Relaxed structures from a DFT study of N2H4 adsorbed on Si(100)-(2×1), with one F on each dimer atom

They can include metastable forms and reference structures, such as a clean host or a free molecule. Learned potentials proposed many of the starting structures, and made any amorphous part.

A slab (F8H20N2Si56), relaxed in r2SCAN+rVV10 with the first 32 atoms held:
86
Lattice="10.8715 0 0 0 10.8715 0 0 0 27" pbc="T T F"
H 0.805 0.805 5.004
H 6.24 0.804 5
H 1.912 1.912 5.004
H 7.35 1.914 5
H 3.523 3.523 5.004
H 8.957 3.522 5
H 4.63 4.63 5.004
H 10.068 4.632 5
H 0.804 6.24 5
H 6.241 6.241 5.004
H 7.348 7.348 5.004
H 1.914 7.35 5
H 3.522 8.957 5
H 8.959 8.959 5.004
H 4.632 10.068 5
H 10.066 10.066 5.004
Si 0 0 5.927
Si 5.436 0 5.927
Si 2.718 2.718 5.927
Si 8.154 2.718 5.927
Si 0 5.436 5.927
Si 5.436 5.436 5.927
Si 2.718 8.154 5.927
Si 8.154 8.154 5.927
Si 4.077 1.359 7.286
Si 9.513 1.359 7.286
Si 1.359 4.077 7.286
Si 6.795 4.077 7.286
Si 4.077 6.795 7.286
Si 9.513 6.795 7.286
Si 1.359 9.513 7.286
Si 6.795 9.513 7.286
Si 8.136 0.021 8.642
Si 5.458 2.696 8.64
Si 10.857 2.733 8.645
Si 8.177 5.415 8.64
Si 2.695 5.46 8.645
Si 0.017 8.138 8.645
Si 5.414 8.171 8.641
Si 2.737 10.851 8.643
Si 1.357 1.348 9.939
Si 4.076 4.073 9.923
Si 6.802 6.799 9.924
Si 9.51 9.516 9.936
Si 6.797 1.36 10.067
Si 9.522 4.082 10.065
Si 1.353 6.798 10.075
Si 4.071 9.508 10.067
Si 5.446 5.428 11.242
Si 2.718 2.718 11.254
Si 8.149 8.158 11.258
Si 10.865 10.869 11.277
Si 8.17 2.719 11.449
Si 5.437 10.861 11.449
Si 10.86 5.45 11.473
Si 2.698 8.169 11.472
Si 9.561 1.306 12.737
Si 4.018 1.394 12.71
Si 1.416 4.026 12.726
Si 6.759 4.13 12.713
Si 4.145 6.741 12.703
Si 9.444 6.877 12.738
Si 6.861 9.472 12.725
Si 1.258 9.562 12.772
Si 2.21 0.503 13.926
Si 0.504 2.224 13.927
Si 4.978 3.173 13.896
Si 3.292 4.88 13.879
Si 7.643 5.947 13.917
Si 5.939 7.662 13.912
Si 8.694 10.341 13.924
H 1.494 6.834 14.028
Si 10.414 8.555 14.104
N 0.895 7.125 14.801
N 0.194 5.957 15.26
F 2.599 0.107 15.437
F 0.148 2.642 15.441
F 5.339 2.815 15.417
F 2.957 5.245 15.429
F 8.023 5.58 15.441
F 5.51 8.028 15.418
F 8.225 10.806 15.391
H 1.5 7.525 15.521
F 10.13 8.632 15.719
H 0.825 5.384 15.815
H 10.312 6.278 15.861

A slab (F8H20N2Si56), relaxed in r2SCAN+rVV10 with the first 32 atoms held:
86
Lattice="10.8715 0 0 0 10.8715 0 0 0 27" pbc="T T F"
H 0.805 0.805 5.004
H 6.24 0.804 5
H 1.912 1.912 5.004
H 7.35 1.914 5
H 3.523 3.523 5.004
H 8.957 3.522 5
H 4.63 4.63 5.004
H 10.068 4.632 5
H 0.804 6.24 5
H 6.241 6.241 5.004
H 7.348 7.348 5.004
H 1.914 7.35 5
H 3.522 8.957 5
H 8.959 8.959 5.004
H 4.632 10.068 5
H 10.066 10.066 5.004
Si 0 0 5.927
Si 5.436 0 5.927
Si 2.718 2.718 5.927
Si 8.154 2.718 5.927
Si 0 5.436 5.927
Si 5.436 5.436 5.927
Si 2.718 8.154 5.927
Si 8.154 8.154 5.927
Si 4.077 1.359 7.286
Si 9.513 1.359 7.286
Si 1.359 4.077 7.286
Si 6.795 4.077 7.286
Si 4.077 6.795 7.286
Si 9.513 6.795 7.286
Si 1.359 9.513 7.286
Si 6.795 9.513 7.286
Si 8.136 0.02 8.644
Si 5.459 2.698 8.643
Si 10.851 2.736 8.641
Si 8.174 5.414 8.642
Si 2.698 5.459 8.643
Si 0.02 8.136 8.644
Si 5.414 8.174 8.642
Si 2.736 10.851 8.641
Si 1.358 1.358 9.929
Si 4.078 4.078 9.925
Si 6.792 6.792 9.926
Si 9.515 9.515 9.936
Si 6.8 1.359 10.072
Si 9.513 4.074 10.067
Si 1.359 6.8 10.072
Si 4.074 9.513 10.067
Si 2.719 2.719 11.245
Si 0.004 0.003 11.268
Si 5.435 5.435 11.258
Si 8.15 8.15 11.251
Si 5.428 0.004 11.454
Si 8.163 2.714 11.469
Si 0.004 5.428 11.454
Si 2.714 8.164 11.469
Si 9.579 1.3 12.749
Si 4.001 1.408 12.716
Si 1.408 4.002 12.717
Si 6.736 4.126 12.727
Si 4.126 6.736 12.727
Si 9.449 6.834 12.714
Si 6.834 9.449 12.714
Si 1.301 9.579 12.75
Si 4.922 3.211 13.914
Si 3.211 4.922 13.914
Si 7.645 5.934 13.926
Si 5.934 7.645 13.926
Si 10.354 8.643 13.906
Si 8.644 10.353 13.906
Si 2.213 0.506 13.976
Si 0.506 2.213 13.974
F 2.852 0.061 15.385
F 0.056 2.849 15.383
F 5.297 2.821 15.426
F 2.822 5.298 15.426
F 8.039 5.553 15.434
F 5.553 8.039 15.434
F 10.723 8.24 15.424
F 8.243 10.723 15.425
N 0.243 0.23 16.282
H 10.119 0.352 16.446
H 0.4 10.111 16.446
H 1.887 0.773 17.258
H 0.726 1.891 17.26
N 0.891 0.9 17.407
